Relaxed structures: amorphous Ge24As10Sb8Te58

A learned potential made each cell by melting and quenching, and DFT then relaxed it at 0 K.

A cell of the glass, with its volume free (10 As, 24 Ge, 8 Sb and 58 Te atoms), relaxed in r2SCAN+rVV10:
100
Lattice="14.9032 0 0 0 14.9032 0 0 0 14.9032" pbc="T T T"
Ge 2.913 7.401 0.22
Te 4.763 4.168 0.433
As 8.184 7.499 0.407
Te 13.234 14.177 0.52
Ge 2.782 11.209 0.586
As 2.383 5.16 1.049
Te 14.067 5.976 1.137
Te 10.56 6.725 1.268
Te 7.62 11.664 1.289
As 1.949 1.32 1.557
Ge 4.093 13.24 1.661
Te 1.833 9.065 1.99
Te 12.49 10.009 1.979
Sb 14.415 12.119 2.095
Ge 10.013 12.88 2.132
Ge 4.145 2.297 2.163
Te 6.131 0.625 2.338
Te 9.596 0.688 2.287
As 13.128 2.789 2.54
Ge 12.162 0.513 2.57
Ge 7.387 6.862 2.677
Te 2.156 14.243 3.239
Te 8.265 4.449 3.358
Ge 3.086 5.646 3.389
Te 5.336 11.512 3.453
Te 5.02 7.429 3.626
Ge 14.036 7.976 3.582
Te 8.643 8.912 3.723
Ge 11.87 3.83 4.389
Te 3.674 3.343 4.485
Te 12.988 13.834 4.46
Te 9.645 12.332 4.775
Ge 6.739 0.423 4.881
Te 14.402 2.877 4.869
Te 11.944 6.446 4.892
Te 1.504 6.903 5.062
Ge 7.177 12.874 5.066
Te 13.816 10.214 5.15
Te 2.989 11.658 5.373
As 6.958 4.443 5.634
Ge 8.107 2.209 6.071
Te 4.473 0.416 6.173
Te 10.7 2.46 6.32
Ge 13.415 0.758 6.494
Sb 7.523 8.64 6.478
Te 13.891 6.264 7.047
Te 8.686 5.965 7.055
As 2.502 9.582 7.052
Te 10.022 9.752 7.208
Te 0.96 14.423 7.153
As 0.082 9.942 7.45
Te 6.518 11.864 7.35
Ge 4.044 12.937 7.605
Te 4.629 6.431 7.693
Te 2.519 3.343 7.931
Te 12.216 12.742 8.181
Ge 14.803 12.261 8.274
Te 8.13 1.189 8.462
Sb 5.296 2.009 8.639
Te 14.063 2.897 8.874
Te 11.854 5.613 9.025
Ge 6.881 6.109 9.212
Te 0.966 6.916 9.289
Te 6.546 8.81 9.524
Te 3.213 10.446 9.475
Sb 1.376 1.325 9.701
Ge 3.181 5.27 9.668
As 10.498 9.003 9.683
Ge 11.201 11.345 10.137
Te 12.183 1.331 10.434
Te 8.674 12.339 10.384
Te 4.428 0.02 10.463
Te 1.041 11.862 10.604
Sb 13.987 5.514 10.94
Te 5.875 3.92 10.965
As 8.494 9.655 11.044
Ge 10.434 3.741 11.183
Te 14.246 14.695 11.55
Te 9.234 6.164 11.672
Sb 8.346 2.026 12.031
Te 1.832 3.256 12.066
Te 12.421 11.661 12.408
Te 12.677 7.784 12.45
Sb 4.35 2.045 12.606
Te 5.351 6.59 12.839
Te 1.603 7.577 12.921
Te 10.486 0.278 12.992
Ge 9.038 13.021 12.963
Te 12.173 3.598 13.266
Te 4.383 10.374 13.542
Ge 0.14 1.466 13.589
Ge 7.687 5.702 13.709
Te 10.264 10.943 13.983
Te 0.506 11.603 14.179
Te 6.775 13.448 14.172
Te 2.357 14.891 14.241
Ge 12.128 5.964 14.283
Te 8.039 3.251 14.568
Sb 14.54 8.687 14.723
As 5.193 8.307 14.879

A cell of the glass, with its volume free (10 As, 24 Ge, 8 Sb and 58 Te atoms), relaxed in r2SCAN+rVV10:
100
Lattice="14.8698 0 0 0 14.8698 0 0 0 14.8698" pbc="T T T"
Te 12.405 9.143 0.025
Ge 12.87 13.83 0.095
Te 2.411 3.178 0.719
Ge 4.473 1.486 0.925
Ge 5.093 8.152 0.923
Te 7.624 5.294 0.988
Te 0.371 13.251 1.043
Te 3.674 10.421 1.227
Te 13.99 5.386 1.271
As 11.009 13.017 1.586
Ge 7.943 1.044 1.676
Te 4.116 13.896 1.676
Te 14.101 9.643 2.2
Te 3.587 6.419 2.333
Te 8.736 10.12 2.257
Te 6.015 2.891 2.541
Ge 6.543 11.877 2.474
Te 10.262 2.156 2.599
Sb 14.09 2.152 2.934
Te 6.902 8.132 2.952
Ge 13.703 7.244 3.1
Ge 11.096 14.708 3.461
Te 1.907 2.092 3.607
Te 13.724 14.364 3.74
Te 11.211 6.806 3.763
Ge 3.286 10.288 3.758
Te 7.585 14.082 3.886
Sb 4.919 0.074 4.33
Ge 2.832 7.894 4.296
Te 1.838 12.305 4.569
Te 5.704 10.659 4.869
Te 0.471 7.029 5.145
Te 7.841 4.659 5.162
Te 10.872 11.11 5.329
Te 12.596 3.027 5.524
Ge 11.042 8.517 5.691
As 10.535 14.321 5.878
Te 3.505 4.687 6.001
As 9.193 1.514 6.081
Sb 14.791 10.576 6.138
As 0.179 3.484 6.434
Sb 4.491 12.796 6.362
Te 4.194 7.311 6.466
Ge 12.854 0.268 6.703
Te 1.38 1.133 6.786
Ge 5.873 4.007 6.755
Te 8.753 8.445 6.92
Te 5.376 1.492 7.158
Ge 8.595 5.877 7.343
Te 12.853 8.454 7.609
Ge 10.748 2.579 7.684
Te 7.275 12.795 7.668
Te 2.077 9.897 7.837
Ge 7.758 0.554 7.861
Te 13.78 12.601 7.929
Sb 11.457 10.95 8.121
Te 10.8 5.068 8.453
Te 5.773 10.045 8.745
Te 6.545 5.401 8.899
Te 14.35 3.818 8.973
As 12.068 1.111 9.124
Ge 1.102 1.815 9.309
Te 10.424 13.955 9.422
Te 3.936 13.667 9.635
Sb 1.803 11.715 10.025
Te 3.49 2.74 10.15
Te 2.248 6.55 10.059
Ge 7.446 8.342 10.06
Te 8.009 1.908 10.194
Ge 6.338 12.192 10.365
Te 0.068 0.042 10.905
Te 14.246 9.669 11.019
As 3.611 9.902 10.986
As 8.639 14.557 11.405
Te 8.703 10.308 11.535
Te 11.23 8.145 11.644
Ge 2.459 4.566 11.715
Ge 1.667 8.51 11.699
As 13.157 6.317 11.866
Te 5.769 7.394 12.041
Sb 2.738 0.102 12.099
As 9.454 6.214 12.2
Ge 6.117 3.102 12.315
Te 0.134 3.778 12.537
Te 11.397 4.514 12.682
Te 12.455 12.697 12.685
Te 4.796 11.308 12.852
As 9.914 0.693 13.248
Ge 14.271 10.868 13.449
Te 5.526 0.726 13.491
Te 1.819 12.578 13.549
Te 4.128 4.713 13.746
Sb 6.985 9.288 13.676
Ge 0.832 1.522 13.791
Te 8.383 3.071 13.988
Ge 13.932 7.065 14.102
Te 1.544 7.865 14.181
Te 9.219 7.229 14.626
Te 13.095 1.562 14.714
Te 9.045 13.642 14.83

A cell of the glass, with its volume free (10 As, 24 Ge, 8 Sb and 58 Te atoms), relaxed in r2SCAN+rVV10:
100
Lattice="14.9118 0 0 0 14.9118 0 0 0 14.9118" pbc="T T T"
Te 8.944 4.232 0.301
Te 6.156 7.732 0.407
As 9.948 10.955 0.378
Te 11.683 0.951 0.67
Te 0.936 11.781 1.43
Te 4.363 0.637 1.57
Ge 11.745 6.459 1.593
Te 1.905 7.51 1.585
As 5.458 11.486 1.689
As 4.4 6.439 1.793
Te 6.838 13.784 1.797
Ge 10.436 2.874 1.932
Te 13.594 8.243 2.21
As 9.886 7.925 2.286
Sb 13.983 0.454 2.384
Te 13.203 12.471 2.428
Te 9.099 11.971 2.634
Te 8.176 6.019 3.16
Te 11.987 4.454 3.274
Sb 7.113 9.661 3.33
Te 8.683 1.658 3.457
Te 5.497 4.146 3.583
Te 0.613 3.877 3.658
As 4.038 11.688 3.668
Ge 3.778 14.164 3.705
Ge 1.735 6.197 4.032
Te 4.529 8.264 3.982
Sb 10.567 14.544 3.996
Ge 2.884 2.441 4.058
Te 11.409 8.742 4.264
Te 1.518 0.011 4.699
Te 12.82 1.28 4.795
As 6.183 11.594 4.956
Te 5.818 0.209 5.305
Ge 4.022 5.793 5.266
Te 0.146 10.322 5.504
Ge 8.232 6.475 5.749
Ge 0.404 7.707 5.657
Te 8.905 9.027 5.864
Sb 6.127 2.998 6.144
Te 9.106 13.876 6.388
Te 3.322 3.431 6.622
Te 9.835 4.62 6.65
Te 13.141 6.731 6.72
Sb 5.134 9.956 6.786
Te 3.465 12.291 7.019
Te 6.055 6.072 7.198
Te 14.83 3.159 7.64
Te 2.077 7.102 7.602
Te 10.772 12.038 7.607
Te 14.55 13.686 7.587
Ge 5.306 14.238 7.885
Ge 14.898 11.079 8.029
Te 3.044 0.754 8.375
As 14.819 5.686 8.507
Te 11.145 1.287 8.567
Te 7.3 10.534 8.596
Ge 12.271 13.824 8.796
Ge 2.193 11.402 9.153
As 9.6 4.7 9.261
Te 6.787 1.922 9.529
Ge 13.241 2.489 9.608
Ge 7.094 4.564 9.595
Te 13.217 9.92 9.693
Te 9.747 7.279 9.776
Te 3.54 4.692 10.041
Te 3.537 9.414 10.208
Ge 4.226 2.157 10.267
Sb 6.993 7.604 10.3
Sb 8.46 13.965 10.476
Ge 5.678 10.911 10.601
Te 12.855 4.815 10.775
Te 2.169 13.393 10.77
Te 5.693 13.441 11.151
Te 14.494 0.973 11.331
Te 9.766 11.64 11.46
Te 12.464 13.752 11.496
Ge 13.947 11.38 11.82
Ge 0.335 4.05 11.994
Te 7.035 5.415 12.201
Ge 4.315 6.027 12.298
Te 1.094 6.757 12.398
Te 6.903 9.541 12.516
Te 3.242 1.365 12.587
Ge 1.43 11.665 12.657
Te 11.203 8.716 12.996
Te 9.011 0.074 13.135
Te 10.754 4.254 13.073
Te 6.62 1.425 13.5
Ge 4.433 8.665 13.493
Ge 8.352 12.233 13.725
Ge 4.8 14.341 13.83
As 13.151 10.221 13.896
Sb 12.531 6.271 13.95
Te 0.677 13.65 14.306
Te 3.887 4.492 14.54
Ge 1.491 5.569 14.65
Te 14.533 3.768 14.671
Te 3.654 11.18 14.671
As 11.999 12.25 14.856

A cell of the glass, with its volume free (10 As, 24 Ge, 8 Sb and 58 Te atoms), relaxed in r2SCAN+rVV10:
100
Lattice="14.8903 0 0 0 14.8903 0 0 0 14.8903" pbc="T T T"
Te 8.79 6.425 0.078
As 2.548 7.389 0.519
Ge 9.748 11.469 0.705
Te 4.169 1.652 0.816
Ge 2.097 4.952 0.838
As 12.699 5.489 0.888
Ge 10.397 8.241 0.996
Te 10.502 13.926 1.239
Te 6.266 8.662 1.315
Te 5.867 4.892 1.395
Te 2.238 12.957 1.433
Te 13.27 11.49 1.532
Te 6.255 12.971 1.613
Ge 13.968 8.993 1.666
As 10.814 4.217 1.983
Te 14.81 4.72 2.289
Te 7.51 1.922 2.429
As 3.699 3.887 2.441
As 12.223 7.386 2.381
As 4.589 10.407 2.487
Ge 2.974 0.211 2.666
Ge 2.954 8.473 2.746
Te 9.26 9.876 2.731
Ge 8.312 14.289 2.692
Te 13.839 0.038 3.008
Ge 6.342 6.648 3.429
Sb 0.252 12.43 3.459
Te 0.619 8.989 3.762
Te 1.085 1.54 3.86
Te 12.183 3.169 4.071
Te 3.73 6.454 4.2
Te 4.852 14.873 4.475
As 8.709 12.92 4.773
Te 5.717 10.26 4.895
Te 9.718 6.322 5.092
Te 11.248 13.572 5.112
Te 10.118 2.017 5.486
Te 12.324 9.349 5.511
Te 6.256 3.839 5.575
Sb 12.562 6.536 5.897
Te 2.871 13.607 5.964
As 9.862 10.011 6.119
Ge 8.772 4.142 6.328
Te 7.407 14.498 6.421
Te 3.316 9.926 6.47
Te 2.437 3.336 6.691
Te 14.45 12.567 6.818
Te 0.544 7.707 7.068
Te 6.623 7.702 7.218
Ge 9.325 7.86 7.369
Te 13.731 1.503 7.524
Ge 2.551 0.811 7.552
Ge 3.303 7.296 7.607
Ge 4.844 3.401 7.765
Sb 11.834 13.328 7.919
Ge 0.874 10.729 8.225
Te 10.366 10.904 8.531
Te 9.046 0.042 8.706
Te 4.896 0.967 8.719
Te 6.974 10.972 8.675
Te 12.021 6.525 8.761
Te 8.932 4.408 8.939
Ge 4.368 10.614 8.915
As 0.622 0.263 8.997
Sb 14.614 3.897 9.056
Ge 7.061 6.262 9.357
Ge 14.287 7.651 9.388
Te 2.611 12.405 9.849
Te 4.868 4.904 9.889
Te 3.539 8.442 10.107
Te 13.931 10.14 10.139
Ge 7.868 12.989 10.18
As 1.217 2.165 10.514
Sb 7.344 2.03 10.922
Te 12.534 3.572 11.016
Te 0.813 6.213 11.043
Te 7.882 7.658 11.369
Te 9.96 1.213 11.506
Te 13.189 14.033 11.458
Te 9.569 11.784 11.706
Ge 14.095 1.589 11.869
Te 6.355 14.31 11.925
Sb 1.594 10.689 11.983
Te 11.894 7.228 12.277
Ge 9.547 5.728 12.407
Te 2.612 14.61 12.493
Ge 13.786 5.337 12.847
Te 6.798 3.432 13.315
Te 2.48 4.167 13.254
Ge 8.808 14.17 13.347
Sb 0.324 13.162 13.354
Sb 4.696 8.035 13.83
Te 3.991 10.742 13.771
Ge 2.042 1.713 14.1
Te 11.289 9.911 14.065
Te 0.316 8.215 14.331
Te 7.499 11.733 14.254
Te 14.343 1.604 14.52
Ge 8.258 1.637 14.699
Te 10.788 2.657 14.747

A cell of the glass, with its volume free (10 As, 24 Ge, 8 Sb and 58 Te atoms), relaxed in r2SCAN+rVV10:
100
Lattice="14.8001 0 0 0 14.8001 0 0 0 14.8001" pbc="T T T"
As 13.445 5.465 0.049
Ge 12.632 2.269 0.059
Te 3.736 9.184 0.101
Te 6.422 1.591 0.214
Ge 7.492 5.324 0.666
Te 2.09 0.712 1.019
As 10.777 0.879 0.953
Ge 8.914 10.766 1.002
Te 10.099 5.043 1.191
Sb 5.016 11.568 1.233
Te 2.903 4.699 1.413
As 14.065 3.556 1.525
Ge 12.848 12.415 1.508
Te 0.539 7.955 2.02
Ge 9.941 2.729 2.375
Te 13.646 14.639 2.637
Te 6.667 9.723 2.697
Sb 3.689 2.179 2.769
Te 1.932 11.636 2.788
Te 9.224 12.796 2.841
Te 6.476 5.469 3.091
Te 11.632 10.94 3.341
Te 5.485 13.889 3.421
Sb 1.019 5.311 3.545
Te 7.658 2.328 3.73
Ge 13.531 8.942 3.73
As 9.597 7.859 3.771
Ge 2.29 9.137 3.866
Te 11.982 6.836 4.44
Te 1.38 2.376 4.472
Te 11.55 2.932 4.485
Ge 7.447 11.56 4.563
Ge 3.609 12.447 4.567
Sb 11.575 14.775 4.707
Ge 8.443 5.87 4.877
Te 3.223 6.256 5.054
Te 9.254 9.667 5.643
Te 8.517 0.463 5.74
Te 0.357 9.371 5.836
Te 4.497 10.242 5.78
Ge 9.177 3.469 5.962
Te 5.14 2.678 6.074
Ge 5.447 14.752 6.198
Te 2.703 14.124 6.294
Te 13.718 0.236 6.556
As 2.629 3.504 6.57
Te 6.926 7.102 6.714
Te 14.492 5.471 6.918
Ge 1.731 7.281 7.148
Te 11.265 11.973 7.138
Ge 12.385 7.216 7.282
Te 7.268 12.626 7.95
Te 10.646 5.185 8.087
Ge 5.124 11.065 8.176
Sb 12.563 3.139 8.433
Sb 0.788 12.066 8.38
Te 1.616 1.828 8.495
Ge 12.242 14.031 8.48
Sb 6.793 5.007 8.587
Ge 9.362 11.335 8.848
Te 5.98 1.274 8.943
Te 3.95 5.031 8.96
Te 10.525 1.21 9.073
Te 9.313 8.755 9.186
Te 3.419 12.862 9.38
Te 5.026 8.863 9.537
Te 0.894 9.559 9.579
Ge 3.792 2.521 9.741
Te 14.102 13.57 10.339
Te 12.911 7.568 10.533
Sb 0.249 5.749 10.74
As 7.245 6.318 10.934
As 11.968 10.608 11.024
Te 10.102 12.538 11.035
Te 6.518 14.386 11.177
Te 13.663 3.256 11.28
As 9.943 9.271 11.713
Te 6.297 10.415 11.711
Ge 3.785 11.595 11.761
Te 11.799 0.749 11.94
Te 4.779 6.537 11.886
Te 8.08 4.019 11.989
Te 1.978 9.688 12.205
Te 3.324 2.44 12.281
As 10.975 7.095 12.314
Ge 4.968 0.538 13.042
As 11.991 4.113 13.27
Ge 5.731 8.399 13.447
Ge 12.445 10.69 13.448
Te 0.848 6.153 13.464
Te 9.297 1.152 13.569
Te 14.011 0.391 13.72
Ge 6.035 4.043 13.747
Te 3.314 13.361 13.705
Te 7.124 12.166 14.151
Te 11.944 8.31 14.437
Te 8.032 7.783 14.472
Te 10.936 12.576 14.465
Ge 1.155 3.091 14.659
Te 14.658 11.388 14.662

A cell of the glass, with its volume free (10 As, 24 Ge, 8 Sb and 58 Te atoms), relaxed in r2SCAN+rVV10:
100
Lattice="14.943 0 0 0 14.943 0 0 0 14.943" pbc="T T T"
Te 5.35 6.932 0.181
As 8.144 1.994 0.346
Te 8.879 4.528 0.275
Te 2.501 3.064 0.428
Te 6.235 14.603 0.356
Te 9.488 7.663 0.533
Ge 5.099 12.304 0.891
Ge 10.267 0.941 1.085
Ge 13.077 10.544 1.122
Ge 14.543 8.414 1.334
As 0.194 3.411 1.759
Te 2.14 8.885 1.794
Te 2.758 12.895 1.924
As 9.407 13.734 2.011
Te 14.724 0.841 2.109
Te 3.976 1.792 2.384
As 5.463 3.956 2.443
Te 6.432 10.678 2.499
As 2.52 6.413 2.6
Te 10.977 9.562 2.605
Ge 7.554 2.658 2.65
Te 11.39 2.47 2.882
As 9.462 4.242 2.905
Te 13.633 6.718 3.14
Te 11.64 13.49 3.446
Te 14.551 11.879 3.54
As 4.539 7.093 3.903
Te 7.845 7.275 3.936
Te 7.02 0.461 4.077
Te 1.027 3.576 4.253
As 0.89 6.22 4.471
Ge 12.217 10.911 4.506
Ge 3.164 12.408 4.453
As 4.903 4.764 4.76
Te 5.663 11.872 4.964
Te 1.47 10.412 5.15
Te 10.258 7.764 5.369
Ge 7.14 5.397 5.608
Te 2.316 14.507 5.747
Sb 9.806 14.07 5.838
As 8.924 3.647 5.894
Te 9.393 11.205 5.917
Te 5.552 1.745 6.05
Te 13.226 8.898 6.145
Te 3.815 8.089 6.249
Ge 6.318 9.181 6.322
Te 12.916 4.895 6.48
Sb 12.375 1.699 6.834
Te 2.953 3.699 7.46
Ge 10.513 4.717 7.482
Sb 0.521 12.095 7.49
Te 12.058 13.787 7.49
Ge 7.637 2.302 7.593
Ge 9.504 6.932 7.789
Te 6.903 6.684 7.919
Sb 4.172 14.273 8.012
Te 14.814 1.637 8.317
Te 8.06 14.709 8.282
Ge 8.755 10.748 8.481
Te 14.267 9.749 8.578
Te 6.178 10.591 8.651
Ge 13.978 4.284 8.993
Te 1.476 5.416 9.006
Te 2.874 11.862 8.981
Te 10.878 2.777 9.195
Te 3.122 1.6 9.403
Te 10.334 8.822 9.352
Te 6.54 3.478 9.666
Ge 10.33 14.659 9.739
Te 13.923 12.954 10.371
Te 13.169 6.918 10.54
Te 9.677 12.14 10.484
Sb 13.565 0.795 10.792
Te 4.559 7.043 11.105
Te 9.457 4.742 11.292
Te 4.857 14.441 11.322
Ge 6.415 1.619 11.516
Te 1.196 9.763 11.53
Ge 6.497 12.2 11.674
Te 8.048 8.918 12.035
Sb 1.318 12.664 11.953
Te 8.803 0.76 12.207
Ge 11.397 6.072 12.294
Ge 14.019 8.52 12.469
Te 0.79 1.325 12.608
Sb 6.482 5.762 12.71
Ge 10.347 8.194 13.089
Te 1.654 5.8 13.237
Te 5.24 3.192 13.252
Te 12.124 10.189 13.254
Ge 3.287 7.988 13.371
Ge 7.761 13.53 13.436
Te 4.722 11.058 13.534
Te 11.795 0.868 13.857
Ge 14.569 6.952 14.289
Te 14.83 12.627 14.423
Ge 14.253 0.249 14.542
Te 12.591 5.265 14.473
Sb 7.06 9.173 14.7
Te 9.65 12.255 14.796
